Relaxed structures from a DFT study of a Si dangling bond (backed by three Si) near the interface of HfO2 on Si(001)

They can include metastable forms and reference structures, such as a clean host or a free molecule. Learned potentials proposed many of the starting structures, and made any amorphous part.

A reaction's end (FH4Hf39O90Si104, net moment 1 μB), relaxed in r2SCAN:
238
Lattice="10.8885 0 0 0 10.8885 0 -0.3885 -0.5417 31.6355" pbc="T T T"
O 1.342 9.348 0.158
O 1.202 4.146 0.275
Si 7.648 8.381 0.38
Si 0.17 10.475 0.398
Si 5.373 10.713 0.429
Si 2.416 3.07 0.537
Si 10.878 5.186 0.65
Si 7.458 3.176 0.73
Si 5.839 4.969 0.719
Si 2.405 8.216 0.682
Si 1.245 1.31 1.672
Si 9.338 9.473 1.692
Si 6.55 1.336 1.843
Si 9.314 4.021 1.922
Si 3.986 4.1 1.924
Si 6.706 6.791 1.891
Si 3.941 9.498 1.874
Si 1.153 6.745 1.965
Si 8.027 -0.023 3.108
Si 10.737 2.598 3.14
Si 2.562 0.012 3.169
Si 5.293 8.12 3.224
Si 10.641 8.149 3.199
Si 5.231 2.656 3.281
Si 2.599 5.439 3.268
Si 8.061 5.467 3.29
Si 9.368 1.3 4.539
Si 1.202 4.011 4.524
Si 1.171 9.521 4.518
Si 6.678 9.511 4.523
Si 3.885 1.311 4.622
Si 6.64 4.061 4.572
Si 3.924 6.801 4.62
Si 9.394 6.799 4.649
Si 5.302 -0.046 5.913
Si 10.712 -0.039 5.923
Si 2.537 2.69 5.947
Si 8.018 2.685 5.904
Si 10.769 5.393 5.922
Si 2.532 8.166 5.919
Si 7.999 8.164 5.94
Si 5.282 5.414 5.951
Si 1.175 1.33 7.289
Si 6.651 1.325 7.282
Si 3.912 4.049 7.308
Si 9.38 4.048 7.267
Si 1.212 6.768 7.298
Si 6.647 6.793 7.289
Si 3.926 9.498 7.274
Si 9.364 9.498 7.31
Si 2.563 -0.026 8.616
Si 8.026 5.425 8.615
Si 5.273 8.133 8.646
Si 8.001 -0.031 8.666
Si 5.287 2.682 8.651
Si 10.725 2.702 8.65
Si 2.566 5.417 8.677
Si 10.72 8.12 8.656
Si 3.897 1.32 10.004
Si 9.37 1.345 10.005
Si 1.191 4.053 10.038
Si 6.667 4.078 9.971
Si 3.943 6.771 10.028
Si 9.365 6.754 10.029
Si 1.225 9.489 9.977
Si 6.624 9.489 10.025
Si -0.124 -0.024 11.318
Si 8.027 2.744 11.337
Si 5.241 -0.037 11.373
Si 2.555 2.68 11.389
Si 5.308 5.394 11.369
Si 10.731 5.418 11.42
Si 2.576 8.146 11.359
Si 7.964 8.085 11.379
Si 6.592 1.426 12.623
Si 9.388 9.493 12.611
Si 3.95 4.032 12.728
Si 1.265 6.781 12.745
Si 1.197 1.307 12.755
Si 9.37 4.053 12.789
Si 6.615 6.725 12.803
Si 3.899 9.477 12.775
Si 7.985 0.031 13.806
Si -0.159 8.15 13.999
Si 2.566 -0.017 14.143
Si -0.131 2.684 14.137
Si 5.29 2.697 14.135
Si 2.648 5.4 14.107
Si 7.986 5.366 14.187
Si 5.212 8.075 14.154
Si 6.69 9.578 15.155
Si 9.231 1.306 15.293
Si 9.457 6.756 15.39
Si 3.98 1.295 15.543
Si 1.312 4.02 15.478
Si 6.608 4.022 15.611
Si 3.921 6.705 15.669
Si 1.328 9.562 15.688
Si 8.121 8.332 16.445
Si 10.314 -0.275 16.578
Si 1.884 7.449 16.643
Si 5.561 -0.024 16.747
Si 0.251 5.726 16.66
Si 7.691 2.289 16.787
Si 2.917 2.934 16.884
H 2.215 10.062 16.874
Si 5.15 5.181 17.116
O 9.188 9.473 17.204
O 6.641 1.106 17.32
O 6.985 7.634 17.331
O 4.029 3.999 17.563
O 10.545 0.454 18.039
H 8.396 2.823 17.977
O 5.021 9.886 17.964
O -0.091 5.315 18.179
F 1.827 7.825 18.216
O 2.331 2.314 18.275
O 5.734 5.741 18.539
Hf 5.981 8.006 19.041
Hf 9.22 10.24 19.327
O 7.716 8.985 19.408
Hf 0.983 1.404 19.468
O 3.945 7.896 19.59
O 1.654 10.32 19.577
Hf 3.664 9.997 19.693
O 10.56 2.839 19.813
O 8.567 6.157 19.847
O 8.068 0.906 19.889
O 4.315 1.064 19.921
O 5.963 3.018 20.03
Hf 10.093 4.858 19.974
Hf 3.931 3.172 20.209
O 10.108 8.749 20.317
Hf 6.819 4.963 20.448
O 2.474 4.565 20.478
O 5.483 9.744 20.62
O 8.489 3.782 20.662
O 10.468 0.384 20.799
Hf 6.23 0.908 20.773
O 6.513 7.136 20.757
O 2.08 1.982 21.071
O 4.806 5.065 21.056
Hf 3.33 6.627 21.13
Hf 8.38 7.856 21.181
Hf 9.199 2.013 21.394
O 0.342 5.29 21.54
Hf 0.857 9.586 21.481
O 1.52 7.654 21.588
O 2.958 10.069 21.635
O 7.626 9.897 21.886
O 7.297 1.949 22.189
O 4.048 2.882 22.239
Hf 1.652 3.82 22.282
O 4.414 7.67 22.333
O 9.134 6.354 22.42
O 6.893 4.949 22.499
O 5.237 0.475 22.648
O -0.236 2.84 22.571
Hf 3.192 0.871 22.745
Hf 5.693 9.117 22.747
O 3.028 5.441 22.931
O 10.181 8.744 22.864
Hf 0.157 6.776 23.002
Hf 5.009 4.537 23.223
O 1.077 -0.233 23.262
O 7.412 7.97 23.253
O 9.218 0.781 23.403
O 2.036 2.27 23.68
Hf 8.617 9.766 23.721
Hf 7.832 6.017 24.02
Hf 0.208 1.49 24.092
Hf 6.779 1.498 24.099
O 0.86 5.052 24.061
O 1.636 7.741 24.35
O 5.976 3.256 24.411
O 6.671 10.365 24.433
O 3.3 -0.24 24.499
O 5.723 6.001 24.517
O 9.933 6.665 24.843
O 4.966 8.599 24.755
Hf 2.616 6.003 24.948
O 3.66 4.25 25.091
O 8.546 4.426 25.215
Hf 1.659 9.587 25.269
O 0.254 2.87 25.547
O 5.13 1.343 25.599
O 8.863 9.625 25.711
O 0.724 0.408 25.799
O 7.994 1.523 25.769
Hf 10.516 4.813 25.77
O 7.65 7.049 25.848
Hf 4.787 10.282 25.896
Hf 5.674 7.265 26.099
Hf 4.387 3.006 26.404
O 1.411 5.668 26.548
O 3.661 6.839 26.492
Hf 9.409 7.78 26.574
O 0.35 8.716 26.737
O 3.057 9.494 26.79
Hf 7.801 3.297 26.851
O 5.942 4.199 26.898
O 6.233 9.208 27.052
Hf 8.013 -0.124 27.315
O 2.513 2.702 27.345
Hf 0.484 1.834 27.365
O 9.777 3.389 27.362
O 9.895 6 27.515
O 4.499 0.331 27.944
O 9.824 0.504 27.87
O 7.101 1.711 28.023
Hf 2.333 6.674 28.119
O 6.119 6.742 28.115
O 8.898 8.905 28.221
O 1.439 0.228 28.555
O 7.829 4.334 28.747
O 3.678 5.298 28.683
Hf -0.065 9.727 28.69
O 4.737 2.961 28.767
Hf 3.129 9.936 28.809
Hf 5.86 4.899 28.882
Hf 10.093 4.633 29.023
O 1.648 8.468 29.003
O 0.536 2.982 29.097
O 6.942 -0.434 29.194
Hf 2.512 3.627 29.157
O 1.203 5.375 29.185
Hf 6.375 8.488 29.179
Hf 5.638 1.175 29.281
O 4.393 8.459 29.256
O 7.497 7.358 30.49
O 10.215 10.24 30.52
O 4.44 -0.02 30.658
O 2.788 2.43 30.739
O 5.366 4.866 30.801
H 7.281 2.294 30.887
O 9.777 5.12 30.92
H 2.67 6.996 31.163
O 6.102 9.023 31.585

A reaction's end (FH4Hf39O90Si104, net moment 1 μB), relaxed in r2SCAN:
238
Lattice="10.8885 0 0 0 10.8885 0 -0.3885 -0.5417 31.6355" pbc="T T T"
O 1.409 9.445 0.134
O 1.24 4.222 0.249
Si 7.716 8.473 0.376
Si 0.192 10.517 0.39
Si 2.422 3.108 0.529
Si 5.53 10.865 0.478
Si 0.003 5.237 0.625
Si 5.887 5.011 0.735
Si 2.471 8.309 0.662
Si 7.532 3.239 0.761
Si 1.257 1.367 1.673
Si 9.397 9.521 1.726
Si 4.023 9.598 1.838
Si 6.658 1.428 1.937
Si 4.023 4.132 1.909
Si 1.197 6.816 1.917
Si 6.748 6.866 1.873
Si 9.366 4.094 1.958
Si 8.108 0.034 3.159
Si 2.614 0.075 3.154
Si 10.78 2.662 3.165
Si 2.636 5.497 3.236
Si 5.34 8.198 3.211
Si 10.707 8.197 3.208
Si 5.275 2.729 3.312
Si 8.102 5.551 3.298
Si 1.254 4.078 4.53
Si 1.231 9.581 4.518
Si 6.726 9.568 4.538
Si 3.926 1.371 4.63
Si 9.432 1.362 4.579
Si 6.684 4.141 4.588
Si 3.966 6.863 4.598
Si 9.443 6.864 4.663
Si 5.344 0.012 5.923
Si 10.778 0.016 5.942
Si 8.059 2.75 5.917
Si 10.813 5.452 5.934
Si 2.582 8.22 5.918
Si 2.583 2.754 5.959
Si 5.319 5.488 5.956
Si 8.048 8.226 5.957
Si 1.229 1.389 7.306
Si 6.694 1.387 7.295
Si 3.958 4.115 7.318
Si 9.425 4.107 7.281
Si 1.259 6.829 7.31
Si 6.689 6.855 7.302
Si 3.969 9.551 7.281
Si 9.413 9.562 7.325
Si 2.611 0.026 8.632
Si 8.064 5.481 8.625
Si 8.046 0.032 8.683
Si 5.329 2.743 8.665
Si 10.769 2.756 8.662
Si 2.609 5.474 8.695
Si 5.312 8.193 8.659
Si 10.766 8.181 8.671
Si 3.942 1.376 10.017
Si 9.418 1.406 10.027
Si 6.709 4.134 9.99
Si 3.988 6.829 10.048
Si 9.405 6.81 10.033
Si 1.268 9.55 10.001
Si 6.658 9.55 10.035
Si 1.234 4.1 10.052
Si -0.076 0.042 11.35
Si 5.282 0.025 11.394
Si 2.598 2.724 11.409
Si 8.07 2.803 11.359
Si 5.348 5.444 11.394
Si -0.12 5.466 11.42
Si 7.996 8.14 11.375
Si 2.615 8.195 11.381
Si 6.634 1.487 12.648
Si 9.407 9.546 12.6
Si 1.294 6.814 12.748
Si 1.247 1.372 12.809
Si 3.987 4.075 12.753
Si 9.411 4.115 12.81
Si 6.667 6.776 12.818
Si 3.935 9.539 12.794
Si 8.034 0.092 13.82
Si -0.134 8.206 13.976
Si 2.671 5.437 14.132
Si 5.257 8.132 14.149
Si 2.608 0.02 14.208
Si -0.079 2.776 14.177
Si 5.337 2.759 14.168
Si 8.031 5.42 14.223
Si 6.729 9.633 15.16
Si 9.277 1.387 15.303
Si 9.52 6.814 15.401
Si 1.186 9.48 15.46
Si 4.031 1.351 15.581
Si 1.345 4.1 15.571
Si 3.947 6.774 15.641
Si 6.641 4.097 15.669
Si 8.183 8.396 16.425
Si 10.392 -0.199 16.551
Si 1.967 7.607 16.612
Si 5.627 0.034 16.765
Si 7.743 2.354 16.819
Si 0.31 5.855 16.751
Si 2.964 2.965 16.942
Si 5.136 5.276 17.139
O 9.248 9.549 17.191
O 6.723 1.14 17.333
O 7.087 7.72 17.379
O 4.023 4.095 17.552
O 10.643 0.516 18.024
H 8.476 2.86 18.003
O 5.081 9.95 17.998
O 10.659 5.326 18.18
O 2.497 2.228 18.343
O 5.655 5.934 18.566
H 3.23 7.553 18.785
Hf 6.015 8.035 19.03
F 2.159 6.3 19.222
Hf 9.306 10.254 19.265
O 3.853 7.992 19.401
Hf 1.036 1.441 19.518
O 7.714 9.084 19.459
O 1.68 10.294 19.511
O 5.996 3.342 19.669
Hf 3.664 10.121 19.688
O 8.508 6.219 19.824
O 8.123 0.879 19.914
O -0.237 2.903 19.92
Hf 10.074 4.914 20.013
O 4.613 0.994 20.074
O 10.151 8.737 20.226
Hf 4.158 3.052 20.318
Hf 6.778 5.005 20.461
O 2.514 4.183 20.594
O 5.378 9.487 20.615
O 8.49 3.809 20.682
O 10.498 0.388 20.766
Hf 6.425 0.403 20.937
O 6.487 7.227 20.889
O 4.767 4.996 21.149
Hf 2.965 6.256 21.07
O 2.168 1.745 21.162
Hf 8.465 7.847 21.169
Hf 9.162 2.016 21.381
O 0.511 5.31 21.485
Hf 0.862 9.558 21.465
O 2.953 10.05 21.626
O 1.443 7.657 21.666
O 7.553 9.819 21.897
O 7.217 1.847 22.163
O 4.135 7.439 22.185
O 4.353 2.636 22.35
Hf 1.57 3.619 22.322
O 9.134 6.222 22.334
O 6.868 4.837 22.528
O 10.593 2.773 22.627
Hf 5.547 8.623 22.595
O 10.026 8.639 22.739
O 5.34 0.069 22.791
Hf 3.319 0.756 22.835
O 2.961 5.199 22.945
Hf 0.123 6.707 23.024
O 9.197 0.659 23.286
Hf 5.005 4.43 23.305
O 7.434 7.913 23.289
O 0.924 10.441 23.321
O 2.013 2.096 23.681
Hf 8.58 9.684 23.718
O 0.776 4.941 24.036
Hf 7.797 5.967 23.986
Hf 0.149 1.339 24.106
Hf 6.706 1.48 24.11
O 5.648 6.012 24.441
O 1.575 7.583 24.375
O 3.175 10.388 24.451
O 6.183 3.284 24.659
O 5.059 8.568 24.656
O 9.867 6.622 24.813
O 6.807 -0.364 24.986
Hf 2.57 5.827 24.955
O 3.682 4.11 25.104
O 8.535 4.424 25.129
O 4.783 1.327 25.197
Hf 1.546 9.439 25.269
O 0.224 2.773 25.521
O 8.188 1.633 25.595
O 9.01 9.511 25.635
Hf 10.458 4.696 25.747
O 0.67 0.302 25.808
Hf 4.746 10.255 25.764
O 7.569 6.939 25.868
Hf 5.603 7.204 26.141
Hf 4.381 2.867 26.484
O 1.343 5.519 26.515
O 3.586 6.742 26.459
Hf 9.34 7.658 26.588
Hf 7.624 3.357 26.661
O 3.03 9.335 26.722
O 0.31 8.545 26.803
Hf 7.858 -0.111 26.945
O 5.764 4.355 26.888
O 6.114 9.138 27.022
Hf 0.356 1.77 27.346
O 2.444 2.686 27.344
O 9.634 3.313 27.291
O 6.578 1.714 27.41
O 9.82 5.891 27.482
O 4.291 0.41 27.789
O 9.673 0.439 27.765
Hf 2.152 6.599 28.082
O 6.019 6.81 28.19
O 8.746 8.821 28.164
O 1.302 0.168 28.501
Hf 3.001 9.857 28.644
O 7.699 4.245 28.668
Hf -0.241 9.713 28.655
O 4.652 3.001 28.763
O 3.539 5.336 28.764
O 6.961 -0.258 28.937
Hf 5.753 4.932 28.878
Hf 9.937 4.521 28.994
O 1.608 8.401 28.989
Hf 5.516 1.164 29.125
O 0.407 2.915 29.067
Hf 2.395 3.608 29.143
O 1.044 5.313 29.139
Hf 6.469 8.604 29.139
O 4.503 8.801 29.364
O 7.558 7.462 30.481
O 10.16 10.203 30.51
O 2.713 2.406 30.699
O 4.698 0.283 30.779
O 5.379 4.882 30.813
H 7.371 2.332 30.934
O 9.714 5.062 30.896
H 2.72 7.078 31.141
O 6.255 9.188 31.593

A reaction's end (FH4Hf39O90Si104, net moment 1 μB), relaxed in r2SCAN:
238
Lattice="10.8885 0 0 0 10.8885 0 -0.3885 -0.5417 31.6355" pbc="T T T"
O 1.39 9.423 0.14
O 1.226 4.209 0.259
Si 7.704 8.458 0.381
Si 0.183 10.508 0.386
Si 2.415 3.104 0.529
Si 5.504 10.844 0.469
Si -0.007 5.23 0.627
Si 5.868 5.004 0.732
Si 2.454 8.29 0.665
Si 7.508 3.228 0.758
Si 1.248 1.356 1.669
Si 9.383 9.514 1.723
Si 4.004 9.581 1.839
Si 6.633 1.412 1.928
Si 4.008 4.125 1.915
Si 9.347 4.082 1.949
Si 1.181 6.803 1.927
Si 6.733 6.853 1.875
Si 8.085 0.022 3.154
Si 2.595 0.061 3.153
Si 10.762 2.647 3.157
Si 2.618 5.484 3.245
Si 5.321 8.183 3.212
Si 10.685 8.185 3.208
Si 5.256 2.713 3.31
Si 8.083 5.534 3.295
Si 1.232 4.061 4.529
Si 1.209 9.568 4.516
Si 6.706 9.554 4.537
Si 9.412 1.349 4.573
Si 3.905 1.355 4.63
Si 6.665 4.125 4.585
Si 3.947 6.851 4.603
Si 9.421 6.849 4.661
Si 5.323 -0.004 5.923
Si 10.753 0 5.938
Si 8.038 2.734 5.915
Si 10.79 5.434 5.932
Si 2.558 8.208 5.918
Si 2.56 2.737 5.958
Si 5.299 5.471 5.956
Si 8.024 8.208 5.956
Si 1.205 1.37 7.304
Si 6.672 1.372 7.292
Si 3.935 4.098 7.317
Si 9.401 4.09 7.281
Si 1.235 6.812 7.304
Si 6.665 6.838 7.302
Si 3.944 9.538 7.283
Si 9.389 9.545 7.322
Si 2.587 0.015 8.637
Si 8.037 5.462 8.627
Si 8.019 0.013 8.68
Si 5.306 2.725 8.664
Si 10.742 2.733 8.659
Si 2.583 5.457 8.69
Si 5.282 8.172 8.657
Si 10.741 8.161 8.665
Si 3.919 1.368 10.025
Si 9.392 1.383 10.026
Si 1.208 4.08 10.042
Si 6.681 4.115 9.993
Si 3.96 6.806 10.05
Si 9.377 6.794 10.031
Si 1.244 9.526 9.994
Si 6.623 9.535 10.027
Si -0.1 0.013 11.342
Si 5.25 0.003 11.398
Si 2.577 2.728 11.414
Si 8.039 2.775 11.359
Si 5.317 5.421 11.4
Si 10.74 5.437 11.408
Si 7.958 8.126 11.364
Si 2.588 8.177 11.382
Si 9.367 9.527 12.589
Si 6.6 1.463 12.652
Si 1.263 6.783 12.734
Si 1.235 1.347 12.784
Si 3.955 4.077 12.787
Si 9.382 4.091 12.801
Si 6.632 6.766 12.813
Si 3.902 9.518 12.805
Si 8.006 0.071 13.827
Si 10.685 8.141 13.937
Si -0.102 2.733 14.142
Si 2.571 0.004 14.213
Si 5.294 2.716 14.183
Si 7.988 5.393 14.205
Si 2.639 5.461 14.167
Si 5.229 8.115 14.165
Si 6.713 9.606 15.172
Si 9.254 1.377 15.296
Si 9.465 6.784 15.403
Si 1.063 9.459 15.369
Si 1.345 4.029 15.532
Si 4.027 1.284 15.628
Si 6.602 4.082 15.649
Si 3.924 6.789 15.706
Si 10.326 -0.231 16.545
Si 8.131 8.353 16.455
Si 0.211 5.696 16.672
Si 5.679 -0.002 16.83
Si 7.745 2.378 16.799
Si 2.245 8.065 16.805
Si 2.957 2.934 16.936
Si 5.133 5.252 17.156
O 9.193 9.519 17.195
O 6.746 1.162 17.322
O 7.034 7.657 17.387
F 2.979 9.427 17.532
O 4.006 4.073 17.555
O 10.626 0.452 18.014
H 8.482 2.906 17.975
H 1.609 7.517 18.029
O 5.311 9.937 18.131
O -0.089 5.359 18.213
O 2.437 2.248 18.33
O 5.69 5.838 18.59
Hf 5.993 7.98 19.085
Hf 9.278 10.216 19.282
Hf 1.021 1.394 19.504
O 7.74 8.984 19.478
O 3.854 7.808 19.559
Hf 3.646 9.934 19.647
O 1.641 10.293 19.597
O 10.589 2.832 19.836
O 5.97 3.223 19.763
O 8.512 6.157 19.83
O 8.086 0.834 19.912
Hf 10.043 4.829 19.986
O 4.473 0.946 20.081
O 10.153 8.704 20.233
Hf 4.078 3.074 20.297
O 2.527 4.426 20.484
Hf 6.79 4.946 20.48
O 8.472 3.752 20.699
O 5.398 9.5 20.656
O 10.478 0.355 20.776
Hf 6.334 0.482 20.903
O 6.5 7.182 20.915
O 2.156 1.895 21.104
Hf 3.222 6.457 21.061
O 4.809 5.006 21.161
Hf 8.454 7.826 21.173
Hf 9.161 1.962 21.398
O 0.365 5.233 21.49
Hf 0.863 9.53 21.465
O 1.476 7.576 21.559
O 2.944 10.009 21.62
O 7.529 9.862 21.92
O 7.215 1.839 22.174
O 4.304 2.675 22.319
Hf 1.602 3.712 22.26
O 9.113 6.252 22.373
O 4.22 7.475 22.36
O 6.888 4.835 22.546
O -0.26 2.777 22.573
Hf 5.621 8.746 22.668
O 10.072 8.653 22.743
O 5.313 0.118 22.801
Hf 3.282 0.756 22.775
O 2.995 5.254 22.924
Hf 0.13 6.692 22.993
O 0.98 -0.389 23.286
O 9.234 0.69 23.285
Hf 5.018 4.443 23.307
O 7.456 7.95 23.314
O 2.037 2.149 23.634
Hf 8.623 9.715 23.707
O 0.811 4.968 24.018
Hf 7.804 5.978 24.004
Hf 0.197 1.397 24.078
Hf 6.72 1.493 24.123
O 1.587 7.633 24.319
O 5.671 6.021 24.466
O 3.206 10.458 24.461
O 6.176 3.302 24.641
O 5.077 8.609 24.696
O 9.901 6.631 24.808
Hf 2.595 5.891 24.92
O 6.825 -0.359 24.979
O 3.682 4.155 25.102
O 8.555 4.44 25.141
O 4.847 1.357 25.289
Hf 1.575 9.479 25.257
O 0.255 2.803 25.516
O 8.189 1.649 25.594
O 9.035 9.529 25.626
Hf 10.487 4.724 25.741
O 0.689 0.33 25.788
Hf 4.758 10.29 25.805
O 7.597 6.965 25.877
Hf 5.629 7.229 26.144
O 3.605 6.785 26.447
Hf 4.373 2.923 26.477
O 1.369 5.569 26.49
Hf 9.377 7.68 26.573
Hf 7.661 3.356 26.679
O 3.039 9.379 26.732
O 0.346 8.572 26.786
O 5.803 4.344 26.897
Hf 7.883 -0.117 26.972
O 6.147 9.158 27.044
Hf 0.376 1.783 27.339
O 2.455 2.7 27.343
O 9.666 3.331 27.29
O 6.702 1.703 27.509
O 9.851 5.912 27.478
O 4.342 0.401 27.822
O 9.7 0.451 27.764
Hf 2.182 6.622 28.067
O 6.038 6.806 28.184
O 8.785 8.838 28.154
O 1.327 0.188 28.503
O 7.732 4.268 28.683
O 3.565 5.337 28.729
Hf -0.21 9.722 28.65
Hf 3.025 9.878 28.669
O 4.674 3.001 28.761
Hf 5.78 4.934 28.881
O 6.976 -0.286 28.988
Hf 9.963 4.542 28.99
O 1.621 8.42 28.989
Hf 5.559 1.173 29.149
O 0.428 2.931 29.066
Hf 2.414 3.622 29.142
O 1.075 5.329 29.13
Hf 6.461 8.598 29.152
O 4.493 8.75 29.358
O 7.556 7.449 30.488
O 10.17 10.208 30.505
O 2.721 2.422 30.705
O 4.662 0.243 30.761
O 5.363 4.88 30.812
H 7.34 2.318 30.927
O 9.727 5.075 30.895
H 2.7 7.054 31.145
O 6.232 9.164 31.6

A reaction's end (FH4Hf39O90Si104, net moment 1 μB), relaxed in r2SCAN:
238
Lattice="10.8885 0 0 0 10.8885 0 -0.3885 -0.5417 31.6355" pbc="T T T"
O 6.572 9.628 0.029
O 1.393 9.384 0.154
O 1.225 4.173 0.298
Si 7.689 8.414 0.395
Si 0.198 10.486 0.388
Si 5.466 10.782 0.487
Si 2.427 3.082 0.552
Si 0.005 5.212 0.646
Si 5.875 4.982 0.714
Si 2.458 8.253 0.675
Si 7.504 3.199 0.751
Si 1.259 1.328 1.676
Si 9.383 9.49 1.707
Si 6.618 1.38 1.91
Si 4.02 4.115 1.92
Si 9.345 4.055 1.943
Si 1.189 6.777 1.946
Si 6.733 6.814 1.887
Si 3.986 9.543 1.871
Si 8.084 -0.001 3.136
Si 10.766 2.624 3.15
Si 2.591 0.038 3.168
Si 5.324 8.151 3.22
Si 10.684 8.17 3.202
Si 5.263 2.694 3.304
Si 2.63 5.466 3.254
Si 8.085 5.5 3.299
Si 1.234 4.043 4.519
Si 1.202 9.549 4.517
Si 6.709 9.537 4.525
Si 3.908 1.342 4.623
Si 9.408 1.329 4.557
Si 6.667 4.1 4.584
Si 3.951 6.832 4.609
Si 9.423 6.831 4.649
Si 5.327 -0.018 5.912
Si 10.749 -0.014 5.932
Si 8.043 2.715 5.909
Si 10.796 5.421 5.921
Si 2.559 8.194 5.915
Si 8.027 8.193 5.946
Si 2.561 2.724 5.95
Si 5.304 5.452 5.953
Si 1.201 1.361 7.288
Si 6.672 1.358 7.279
Si 3.935 4.087 7.303
Si 9.404 4.079 7.262
Si 1.236 6.801 7.293
Si 6.667 6.826 7.287
Si 3.945 9.53 7.266
Si 9.387 9.532 7.31
Si 2.588 0.008 8.621
Si 10.741 2.728 8.647
Si 8.044 5.453 8.612
Si 5.285 8.166 8.641
Si 8.02 0.003 8.67
Si 5.307 2.717 8.652
Si 2.588 5.45 8.679
Si 10.745 8.154 8.657
Si 3.916 1.363 10.002
Si 9.384 1.383 10.008
Si 1.211 4.075 10.019
Si 6.683 4.111 9.969
Si 3.96 6.808 10.029
Si 9.384 6.785 10.011
Si 1.241 9.532 9.975
Si 6.625 9.526 10.007
Si -0.103 0.024 11.329
Si 7.965 8.121 11.347
Si 5.256 0.002 11.378
Si 2.571 2.719 11.398
Si 8.031 2.775 11.353
Si -0.139 5.432 11.394
Si 5.326 5.425 11.376
Si 2.588 8.186 11.363
Si 6.585 1.466 12.641
Si 9.37 9.529 12.56
Si 3.965 4.068 12.735
Si 1.266 6.793 12.704
Si 1.22 1.359 12.777
Si 9.392 4.084 12.776
Si 6.646 6.762 12.786
Si 3.904 9.533 12.774
Si 8.015 0.078 13.818
Si 10.692 8.165 13.926
Si 2.67 5.461 14.112
Si 5.244 8.129 14.125
Si 2.57 0.019 14.189
Si -0.111 2.744 14.163
Si 5.262 2.709 14.179
Si 8.012 5.391 14.181
Si 6.691 9.636 15.136
Si 9.264 1.347 15.315
Si 9.464 6.793 15.377
Si 1.125 9.457 15.352
Si 1.321 4.113 15.489
Si 3.932 1.33 15.634
Si 6.634 4.054 15.587
Si 3.971 6.79 15.64
Si 8.108 8.367 16.448
Si 1.964 7.653 16.576
Si 10.346 10.599 16.552
Si 0.331 5.878 16.685
Si 5.56 -0.001 16.771
Si 7.701 2.323 16.802
Si 2.908 3.055 16.958
Si 5.219 5.27 17.084
O 9.2 9.483 17.174
O 6.637 1.146 17.295
O 6.967 7.673 17.309
O 4.084 4.112 17.45
O 5.083 9.866 17.949
O 10.641 0.394 18.004
H 8.396 2.861 17.994
H 2.752 0.26 18.141
F 1.991 8.238 18.079
O 0.005 5.435 18.191
O 2.362 2.646 18.425
O 5.79 5.77 18.52
Hf 5.977 8.042 19.075
Hf 9.291 10.201 19.337
Hf 1.121 1.295 19.411
O 7.77 8.953 19.406
O 3.932 7.859 19.575
Hf 3.565 10.01 19.596
O 10.638 2.762 19.748
O 1.519 10.171 19.744
O 8.088 0.847 19.826
Hf 10.147 4.782 19.928
O 8.617 6.11 19.859
O 4.318 1.048 20.007
O 5.965 3.013 19.965
Hf 3.939 3.158 20.214
O 10.119 8.688 20.346
Hf 6.842 4.931 20.422
O 2.478 4.567 20.519
O 5.468 9.703 20.545
O 8.519 3.726 20.574
Hf 6.251 0.827 20.744
O 6.532 7.112 20.746
O 10.469 0.354 20.798
O 4.823 5.039 21.036
O 2.089 1.938 21.072
Hf 3.332 6.587 21.114
Hf 8.402 7.803 21.175
Hf 9.234 1.973 21.331
O 0.304 5.219 21.54
Hf 0.853 9.509 21.549
O 1.516 7.578 21.616
O 2.972 10.048 21.643
O 7.582 9.886 21.883
O 7.322 1.913 22.122
O 4.056 2.861 22.247
Hf 1.65 3.772 22.284
O 4.424 7.618 22.322
O 9.121 6.308 22.44
O 6.907 4.93 22.466
O 5.272 0.445 22.636
O -0.239 2.785 22.559
Hf 3.231 0.852 22.704
Hf 5.671 9.08 22.706
O 3.042 5.396 22.94
O 10.133 8.675 22.88
Hf 0.141 6.709 23.006
Hf 5.031 4.501 23.207
O 7.391 7.945 23.25
O 1.034 -0.321 23.33
O 9.185 0.745 23.415
O 2.026 2.207 23.666
Hf 8.588 9.723 23.715
Hf 6.819 1.478 24.039
Hf 7.814 5.988 24.014
Hf 0.196 1.441 24.087
O 0.858 4.998 24.055
O 6.083 3.251 24.352
O 1.628 7.688 24.358
O 3.301 -0.267 24.475
O 5.705 5.972 24.509
O 6.651 10.351 24.464
O 4.958 8.568 24.729
Hf 2.622 5.945 24.932
O 9.928 6.621 24.851
O 3.673 4.184 25.095
O 8.539 4.402 25.201
Hf 1.652 9.559 25.232
O 5.12 1.362 25.547
O 0.231 2.826 25.539
O 8.858 9.591 25.703
O 0.734 0.38 25.818
O 7.996 1.496 25.759
Hf 10.499 4.768 25.762
Hf 4.821 10.282 25.829
O 7.63 7.013 25.855
Hf 5.649 7.247 26.084
Hf 4.338 2.949 26.443
O 1.4 5.592 26.53
O 3.644 6.788 26.491
Hf 9.397 7.747 26.561
O 0.342 8.682 26.733
O 3.083 9.436 26.742
Hf 7.762 3.277 26.809
O 5.899 4.168 26.887
O 6.223 9.192 27.036
Hf 7.999 -0.13 27.281
Hf 0.454 1.803 27.36
O 2.466 2.674 27.364
O 9.742 3.353 27.351
O 9.89 5.967 27.51
O 4.476 0.345 27.903
O 9.811 0.461 27.869
O 7.095 1.71 28.004
Hf 2.266 6.61 28.085
O 6.064 6.74 28.123
O 8.882 8.863 28.217
O 1.425 0.188 28.553
O 7.801 4.336 28.725
O 3.63 5.281 28.707
Hf -0.084 9.689 28.675
Hf 3.108 9.89 28.692
O 4.703 2.951 28.771
Hf 5.824 4.884 28.859
Hf 10.034 4.595 29.013
O 1.655 8.417 28.971
O 0.487 2.947 29.108
O 6.953 -0.431 29.159
Hf 2.46 3.604 29.17
O 1.153 5.336 29.187
Hf 6.415 8.494 29.155
Hf 5.622 1.161 29.254
O 4.46 8.59 29.358
O 7.519 7.39 30.507
O 10.213 10.214 30.517
O 2.768 2.419 30.749
O 4.589 0.133 30.767
O 5.392 4.863 30.797
H 7.346 2.295 30.924
O 9.763 5.104 30.923
H 2.72 7.025 31.162
